Relaxed structures: R-3c GaF3(10-14) on Fd-3m Ge(110)

2 cells of GaF3(10-14) on 3 of Ge(110), with [20-2-1] along [1-1-2]; the film is strained by +1.5% and −2.4% in the plane and −0.1% along its normal. The learned potential PET-MAD placed the film on the substrate, for up to three pairs of terminations. DFT then relaxed up to 6 Å on each side of the interface, with the rest of the substrate held and the rest of the film rigid, and the same atoms of each slab alone.

The interface (84 F, 28 Ga, 66 Ge and 6 H atoms), relaxed in r2SCAN+rVV10:
184
Lattice="4.0008 5.658 0 -8.0016 5.658 0 0 0 56" pbc="T T F"
H 0.011 1.942 7.583
H -6 5.136 7.579
H -1.999 5.136 7.579
H 2.002 5.136 7.579
H -3.99 7.6 7.583
H 0.011 7.6 7.583
Ge -3.997 2.852 8.825
Ge 0.004 2.852 8.825
Ge -1.997 4.229 8.825
Ge 2.004 4.229 8.825
Ge -3.997 8.509 8.825
Ge -1.997 9.887 8.825
Ge 0.004 1.418 10.796
Ge -5.998 5.659 10.796
Ge -1.997 5.659 10.796
Ge 2.004 5.659 10.796
Ge -3.997 7.076 10.796
Ge 0.004 7.076 10.796
Ge -3.999 2.829 12.799
Ge 0.002 2.829 12.799
Ge -5.999 4.246 12.798
Ge -1.998 4.246 12.798
Ge 2.003 4.246 12.798
Ge -3.999 8.487 12.799
Ge 0 1.415 14.799
Ge -6.001 5.658 14.799
Ge -2 5.658 14.799
Ge 2 5.658 14.799
Ge -4.001 7.072 14.799
Ge 0 7.072 14.799
Ge -4.001 2.829 16.8
Ge 0 2.829 16.8
Ge -6.001 4.244 16.8
Ge -2 4.244 16.8
Ge 2 4.244 16.8
Ge -4.001 8.487 16.8
Ge 0 1.415 18.8
Ge -6.001 5.658 18.8
Ge -2 5.658 18.8
Ge 2 5.658 18.8
Ge -4.001 7.072 18.8
Ge 0 7.072 18.8
Ge -4.001 2.829 20.8
Ge 0 2.829 20.8
Ge -6.001 4.244 20.8
Ge -2 4.244 20.8
Ge 2 4.244 20.8
Ge -4.001 8.487 20.8
Ge 0 1.415 22.801
Ge -6.001 5.658 22.801
Ge -2 5.658 22.801
Ge 2 5.658 22.801
Ge -4.001 7.072 22.801
Ge 0 7.072 22.801
Ge 1.983 4.202 24.75
Ge -0.042 2.816 24.82
Ge -2.065 4.24 24.839
Ge -6.01 4.29 24.814
Ge -3.996 8.497 24.843
Ge -0.064 8.485 24.763
Ge -0.101 6.875 26.595
Ge 1.999 5.673 26.662
Ge -5.986 5.812 26.755
Ge -0.022 1.483 26.867
Ge -2.17 5.595 26.909
Ge -4.014 7.227 26.969
Ge -0.101 8.339 28.458
Ge 1.66 4.24 28.571
Ge -1.978 9.859 28.574
Ge -2.052 3.995 28.813
Ge -4.155 8.837 28.95
Ge -0.107 2.517 29.094
F -6.037 6.857 29.728
F 1.592 5.766 29.823
F -0.698 6.993 29.846
F -5.233 4.616 30.326
Ga -1.82 3.798 31.242
Ga 0.42 6.365 31.293
F -3.518 10.813 31.341
F -3.216 2.497 31.394
F -0.077 4.599 31.361
Ga -5.909 6.105 31.387
Ga -3.888 8.841 31.359
F -4.246 6.966 31.604
F 1.247 1.908 32.261
F -2.795 4.928 32.348
F 1.899 5.934 32.349
F -2.267 8.579 32.253
F -1.163 2.782 32.779
F -0.748 6.588 32.805
F -4.837 9.289 32.924
F -5.384 5.309 33.041
F -0.103 0.417 33.938
Ga 0.304 2.245 33.857
F -4.117 3.216 33.91
F 0.773 4.057 33.908
Ga 2.352 5.043 33.934
Ga -1.677 7.847 33.898
Ga -3.742 5.048 33.964
F -3.259 6.857 34.014
F -2.131 4.621 34.878
F 1.4 6.387 34.878
F -6.127 7.441 34.859
F -2.615 9.202 34.862
F -0.645 2.502 35.477
F 2.876 4.239 35.544
F -1.107 7.054 35.508
F -4.638 5.274 35.593
F -3.108 2.81 36.494
Ga -1.547 3.825 36.489
F 0.011 4.843 36.484
F -7.109 5.639 36.494
Ga -5.548 6.654 36.489
Ga 0.454 6.655 36.488
F -3.99 7.672 36.484
Ga -3.547 9.484 36.488
F 1.538 2.358 37.444
F -2.463 5.187 37.444
F 2.032 6.238 37.445
F -1.969 9.067 37.445
F -0.976 3.038 38.12
F -4.977 5.867 38.12
F -0.482 6.92 38.121
F -4.483 9.749 38.121
F 0.16 0.811 39.072
Ga 0.603 2.623 39.076
F -3.84 3.64 39.072
F 1.043 4.436 39.082
Ga -3.397 5.452 39.076
Ga 2.603 5.451 39.077
F -2.958 7.265 39.082
Ga -1.398 8.28 39.077
F -1.819 5.035 40.033
F 1.688 6.813 40.031
F -5.82 7.864 40.033
F -2.313 9.642 40.031
F -0.332 2.888 40.709
F 3.174 4.664 40.708
F -4.333 5.717 40.709
F -0.827 7.493 40.708
F -2.809 3.233 41.669
Ga -1.248 4.248 41.664
F 0.31 5.266 41.66
F -6.809 6.062 41.669
Ga -5.249 7.077 41.664
Ga 0.753 7.078 41.664
F -3.691 8.095 41.66
Ga -3.248 9.907 41.664
F 1.837 2.782 42.619
F -2.163 5.611 42.619
F 2.332 6.662 42.62
F -1.669 9.491 42.62
F -0.7 3.474 43.309
F -4.7 6.303 43.309
F -0.163 7.338 43.307
F -4.164 10.167 43.307
F 0.471 1.234 44.212
Ga 0.877 3.055 44.245
F -3.53 4.063 44.212
F 1.332 4.869 44.216
Ga -3.124 5.884 44.245
Ga 2.917 5.853 44.246
F -2.669 7.698 44.216
Ga -1.084 8.682 44.246
F -1.936 1.588 45.168
F -5.936 4.418 45.168
F -1.529 5.547 45.173
F -5.529 8.376 45.173
F -0.024 3.33 45.926
F 3.472 5.098 45.928
F -4.025 6.159 45.926
F -0.529 7.927 45.928
F -2.55 3.689 46.651
F 0.648 5.672 46.663
F -6.551 6.518 46.651
F -3.353 8.501 46.663
Ga -0.98 4.715 46.769
Ga -4.981 7.544 46.769
Ga 1.102 7.493 46.763
Ga -2.899 10.322 46.763
F -1.998 1.7 48.234
F -5.999 4.529 48.234
F -1.408 5.495 48.252
F -5.409 8.324 48.252

The strained slab of R-3c GaF3(10-14) alone (84 F and 28 Ga atoms), relaxed in r2SCAN+rVV10:
112
Lattice="4.0008 5.658 0 -8.0016 5.658 0 0 0 32" pbc="T T F"
F -1.612 2.763 6.879
F -4.94 9.314 6.932
F -5.469 5.386 7.03
F -1.145 6.525 7.073
Ga -2.003 3.481 8.402
Ga -5.97 6.259 8.436
Ga -0.105 6.347 8.447
Ga -4.057 9.167 8.412
F -0.414 4.488 8.503
F -4.426 7.317 8.519
F 0.387 8.151 8.518
F -3.612 10.992 8.499
F 1.059 2.007 9.237
F 1.552 5.897 9.242
F -2.957 4.859 9.254
F -2.428 8.728 9.254
F -1.437 2.63 9.982
F -5.455 5.46 10.047
F -5.026 9.417 10
F -1.024 6.573 10.059
Ga 0.156 2.286 10.916
Ga -3.844 5.116 10.943
Ga 2.114 5.148 10.922
Ga -1.893 7.978 10.944
F -0.305 0.476 10.951
F -4.306 3.303 10.964
F 0.561 4.106 10.954
F -3.448 6.94 10.972
F -2.263 4.692 11.862
F 1.183 6.49 11.861
F -6.277 7.523 11.864
F -2.817 9.329 11.863
F -0.795 2.562 12.549
F 2.687 4.353 12.56
F -4.783 5.382 12.579
F -1.324 7.184 12.582
F -3.29 2.897 13.509
Ga -1.729 3.912 13.504
F -0.171 4.929 13.499
F -7.291 5.726 13.509
Ga -5.73 6.741 13.504
Ga 0.272 6.742 13.503
F -4.172 7.758 13.499
Ga -3.729 9.57 13.503
F 1.356 2.445 14.458
F -2.645 5.274 14.458
F 1.85 6.325 14.46
F -2.151 9.154 14.46
F -1.159 3.124 15.135
F -5.159 5.953 15.135
F -0.664 7.006 15.136
F -4.665 9.835 15.136
F -0.022 0.898 16.087
Ga 0.421 2.71 16.091
F -4.023 3.726 16.087
F 0.86 4.523 16.097
Ga -3.58 5.539 16.091
Ga 2.421 5.538 16.092
F -3.14 7.352 16.097
Ga -1.58 8.367 16.092
F -2.001 5.122 17.047
F 1.506 6.9 17.046
F -6.002 7.951 17.047
F -2.495 9.729 17.046
F -0.514 2.974 17.724
F 2.992 4.75 17.723
F -4.515 5.803 17.724
F -1.009 7.579 17.723
F -2.991 3.32 18.684
Ga -1.43 4.335 18.679
F 0.128 5.353 18.675
F -6.992 6.149 18.684
Ga -5.431 7.164 18.679
Ga 0.571 7.165 18.679
F -3.873 8.182 18.675
Ga -3.43 9.994 18.679
F 1.655 2.868 19.634
F -2.346 5.697 19.634
F 2.149 6.748 19.635
F -1.851 9.577 19.635
F -0.882 3.56 20.324
F -4.883 6.389 20.324
F -0.345 7.425 20.322
F -4.346 10.254 20.322
F 0.289 1.321 21.227
F -3.712 4.149 21.227
F 1.149 4.956 21.231
F -2.851 7.785 21.231
Ga 0.695 3.142 21.26
Ga 2.735 5.94 21.261
Ga -3.306 5.971 21.26
Ga -1.266 8.768 21.261
F -2.118 1.675 22.183
F -6.119 4.504 22.183
F -1.711 5.633 22.188
F -5.712 8.462 22.188
F -0.206 3.417 22.941
F 3.29 5.184 22.943
F -4.207 6.246 22.941
F -0.711 8.013 22.943
F -2.733 3.776 23.666
F 0.466 5.759 23.677
F -6.734 6.605 23.666
F -3.535 8.588 23.677
Ga -1.162 4.801 23.784
Ga -5.163 7.63 23.784
Ga 0.92 7.579 23.778
Ga -3.081 10.408 23.778
F -2.18 1.787 25.249
F -6.181 4.616 25.249
F -1.59 5.582 25.267
F -5.591 8.411 25.267
